Relaxed point defects in LaCuZnP2 (P3m1)

Each is one defect in a periodic cell, named by the atoms that it adds and removes. Nearby atoms may have rearranged, and its site needn't be the most stable one. Unless it was free, the lattice is the bulk crystal's, which may come from another functional.

Zn in place of one P atom (Cu10La10P19Zn11, charge -2, atomic moments summing to 0.5 μB), loosely relaxed in r2SCAN:
50
Lattice="-6.0827 -3.5119 -6.7896 -6.0827 -3.5119 6.7896 -8.1103 7.0237 0" pbc="T T T"
La -14.193 3.507 -6.737
P -8.054 -2.343 -4.968
P -10.093 1.159 -4.998
Cu -6.022 -1.192 -4.566
Cu -10.094 -1.186 -4.373
Cu -16.187 2.342 -4.373
Cu -12.112 2.343 -4.371
Zn -12.234 -2.322 -2.593
Zn -10.177 1.146 -2.593
Zn -14.227 1.166 -2.6
Zn -8.166 -2.36 -2.514
Zn -4.078 -2.335 -2.496
Zn -6.12 1.219 -2.475
Zn -6.108 -1.153 -1.957
P -14.242 -1.152 -1.856
P -10.232 -1.184 -1.873
P -2.012 -1.137 -1.867
P -16.297 2.271 -1.872
P -12.179 2.29 -1.878
P -8.191 2.413 -1.89
La -6.089 -3.503 -0.018
La -8.115 -0.002 -0.017
La -4.056 -0.005 -0.004
La -10.146 3.501 0.038
La -14.193 -3.523 0.068
La -10.113 -3.507 0.053
La -16.219 0.008 0.064
La -12.158 -0.005 0.069
La -6.076 3.496 0.052
P -8.063 -2.341 1.795
P -18.206 1.164 1.813
P -14.155 1.177 1.776
P -10.095 1.173 1.785
P -6.047 1.162 1.797
P -12.129 4.683 1.788
P -8.068 4.675 1.788
P -12.112 -2.367 1.856
Cu -14.13 -1.173 2.428
Cu -10.098 -1.17 2.419
Cu -6.051 -1.175 2.363
Cu -16.188 2.33 2.418
Cu -12.128 2.344 2.405
Cu -8.075 2.337 2.401
Zn -8.147 -2.312 4.193
Zn -14.23 1.222 4.185
Zn -10.147 1.206 4.191
Zn -12.217 4.647 4.185
P -6.112 -1.159 4.92
P -10.128 -1.082 4.929
P -12.198 2.321 4.928

Zn in place of one La atom (Cu10La9P20Zn11, charge -1), loosely relaxed in r2SCAN:
50
Lattice="-6.0827 -3.5119 -6.7896 -6.0827 -3.5119 6.7896 -8.1103 7.0237 0" pbc="T T T"
Zn -14.141 3.487 -5.391
P -10.071 1.151 -5.055
P -8.053 -2.36 -5.006
Cu -10.212 -1.122 -4.372
Cu -6.043 -1.094 -4.335
Cu -16.275 2.289 -4.325
Cu -12.03 2.273 -4.324
Zn -12.206 -2.381 -2.648
Zn -8.153 -2.34 -2.614
Zn -4.046 -2.291 -2.633
Zn -14.236 1.152 -2.617
Zn -10.163 1.183 -2.633
Zn -6.112 1.186 -2.626
P -8.173 -4.696 -1.877
P -14.231 -1.184 -1.902
P -10.183 -1.167 -1.902
P -6.118 -1.162 -1.876
P -2.063 -1.147 -1.893
P -12.204 2.352 -1.883
P -8.146 2.365 -1.92
La -14.157 -3.583 -0.009
La -10.175 -3.572 0.002
La -16.269 -0.027 -0.006
La -12.172 0.004 0.011
La -8.111 0.011 0.011
La -4.001 0.007 0.008
La -14.197 3.496 0.025
La -10.116 3.568 -0.002
La -6.096 3.563 -0.02
P -12.122 -2.343 1.749
P -8.085 -2.349 1.735
P -14.165 1.147 1.734
P -10.102 1.175 1.719
P -6.048 1.184 1.717
P -12.131 4.678 1.742
P -18.203 1.149 1.766
P -8.073 4.674 1.786
Cu -14.148 -1.175 2.365
Cu -10.085 -1.181 2.372
Cu -6.037 -1.172 2.386
Cu -8.079 2.223 2.422
Cu -12.122 2.336 2.37
Cu -16.094 2.379 2.445
Zn -10.219 1.202 4.132
Zn -4.152 -2.382 4.193
Zn -8.112 -2.35 4.178
Zn -14.234 1.243 4.18
P -10.169 -1.156 4.872
P -6.12 -1.17 4.87
P -12.217 2.349 4.881

Zn in place of one Cu atom (Cu9La10P20Zn11, charge +1), loosely relaxed in r2SCAN:
50
Lattice="-6.0827 -3.5119 -6.7896 -6.0827 -3.5119 6.7896 -8.1103 7.0237 0" pbc="T T T"
La -14.182 3.491 -6.766
P -8.075 -2.349 -4.997
P -14.147 1.169 -5.007
P -10.094 1.171 -5.008
Cu -10.093 -1.165 -4.371
Zn -6.044 -1.169 -4.355
Cu -16.165 2.327 -4.364
Cu -12.124 2.329 -4.367
Zn -8.185 -2.357 -2.579
Zn -12.213 -2.342 -2.604
Zn -14.231 1.178 -2.616
Zn -10.173 1.169 -2.614
Zn -6.132 1.224 -2.574
Zn -12.148 4.657 -2.582
P -8.152 -4.683 -1.868
P -14.238 -1.163 -1.88
P -10.185 -1.167 -1.872
P -6.119 -1.168 -1.889
P -2.06 -1.166 -1.869
P -12.205 2.337 -1.871
P -8.158 2.346 -1.868
La -14.223 -3.489 0.021
La -10.11 -3.494 0.027
La -16.21 -0.023 0.037
La -12.162 -0.004 0.043
La -6.08 -3.499 0.075
La -8.104 -0.008 0.072
La -4.068 -0.018 0.054
La -10.137 3.506 0.068
La -6.078 3.506 0.063
P -12.119 -2.332 1.796
P -8.062 -2.344 1.79
P -18.194 1.163 1.79
P -14.152 1.16 1.785
P -10.094 1.159 1.791
P -6.029 1.164 1.791
P -12.116 4.683 1.791
Cu -14.159 -1.179 2.421
Cu -10.08 -1.181 2.425
Cu -6.03 -1.176 2.415
Cu -16.173 2.344 2.42
Cu -12.119 2.331 2.425
Cu -8.059 2.334 2.419
Zn -8.149 -2.331 4.187
Zn -4.099 -2.329 4.186
Zn -14.226 1.17 4.181
Zn -10.188 1.176 4.182
P -10.178 -1.164 4.921
P -6.127 -1.165 4.934
P -12.21 2.346 4.915

Cu in place of one Zn atom (Cu20La19P38Zn18, charge -1), relaxed in r2SCAN:
95
Lattice="10.1379 -3.5119 -6.7896 -2.0276 10.5356 -6.7896 12.1655 0 6.7896" pbc="T T T"
La 8.127 7.032 -13.5
Cu 10.133 5.895 -11.129
Zn 8.14 4.679 -9.385
Zn 12.139 4.672 -9.384
Zn 6.104 8.214 -9.383
P 8.116 2.326 -8.668
P 12.169 2.321 -8.666
P 14.194 5.84 -8.668
P 6.091 5.853 -8.669
P 10.142 5.872 -8.67
La 10.138 3.521 -6.755
La 8.136 7.039 -6.777
La 12.148 7.037 -6.776
La 8.113 -0.001 -6.726
La 12.16 -0.015 -6.71
La 6.088 3.513 -6.74
La 14.191 3.51 -6.743
La 4.056 7.029 -6.738
La 16.221 7.027 -6.738
P 8.102 -2.342 -4.995
P 12.157 -2.34 -4.963
P 6.076 1.173 -5.007
P 10.131 1.179 -4.998
P 14.189 1.171 -4.995
P 4.055 4.685 -5.01
P 8.108 4.692 -5.008
P 12.161 4.689 -5.012
P 16.214 4.68 -5.006
P 20.271 4.68 -4.995
P 2.024 8.191 -4.994
P 6.084 8.196 -5.007
P 10.134 8.195 -4.993
P 14.185 8.194 -5.01
Cu 6.073 -1.16 -4.374
Cu 4.052 2.348 -4.374
Cu 16.216 2.341 -4.372
Cu 8.107 2.355 -4.376
Cu 12.16 2.353 -4.374
Cu 2.026 5.852 -4.368
Cu 6.084 5.868 -4.38
Cu 10.134 5.858 -4.375
Cu 14.189 5.867 -4.378
Cu 18.241 5.857 -4.367
Cu 4.053 9.369 -4.37
Cu 8.108 9.378 -4.377
Cu 10.164 -1.174 -4.342
Cu 14.155 -1.184 -4.343
Zn 16.204 -2.346 -2.599
Zn 10.14 1.146 -2.598
Zn 14.215 1.132 -2.596
Zn 2.034 1.161 -2.607
Zn 6.082 1.166 -2.606
Zn 18.258 1.157 -2.607
Zn 0.007 4.657 -2.6
Zn 4.058 4.671 -2.614
Zn 8.107 4.674 -2.611
Zn 12.172 4.671 -2.622
Zn 16.236 4.681 -2.609
Zn 6.088 8.191 -2.608
Zn 10.148 8.178 -2.604
Zn 14.194 8.193 -2.613
Cu 12.171 -2.351 -2.549
P 6.077 -1.171 -1.876
P 10.166 -1.185 -1.882
P 14.176 -1.193 -1.882
P 18.258 -1.181 -1.879
P 0.005 2.328 -1.872
P 4.058 2.336 -1.875
P 8.11 2.341 -1.877
P 12.176 2.333 -1.882
P 16.232 2.341 -1.879
P 6.084 5.846 -1.875
P 10.144 5.84 -1.873
P 14.198 5.848 -1.877
P 8.119 9.358 -1.872
P 12.17 9.356 -1.872
La 8.123 -0.006 0.033
La 12.171 -0.023 0.013
La 16.208 -0.009 0.033
La 10.145 3.509 0.047
La 14.194 3.505 0.048
La 8.115 7.027 0.05
La 4.036 0.009 0.081
La 6.079 3.509 0.057
La 12.167 7.029 0.059
P 6.083 1.17 1.791
P 10.138 1.169 1.781
P 14.188 1.168 1.784
P 8.108 4.681 1.783
P 12.161 4.68 1.786
Cu 14.187 -1.165 2.415
Cu 8.108 2.345 2.416
Cu 12.163 2.341 2.417
Cu 10.132 5.859 2.416
Zn 10.148 1.159 4.178
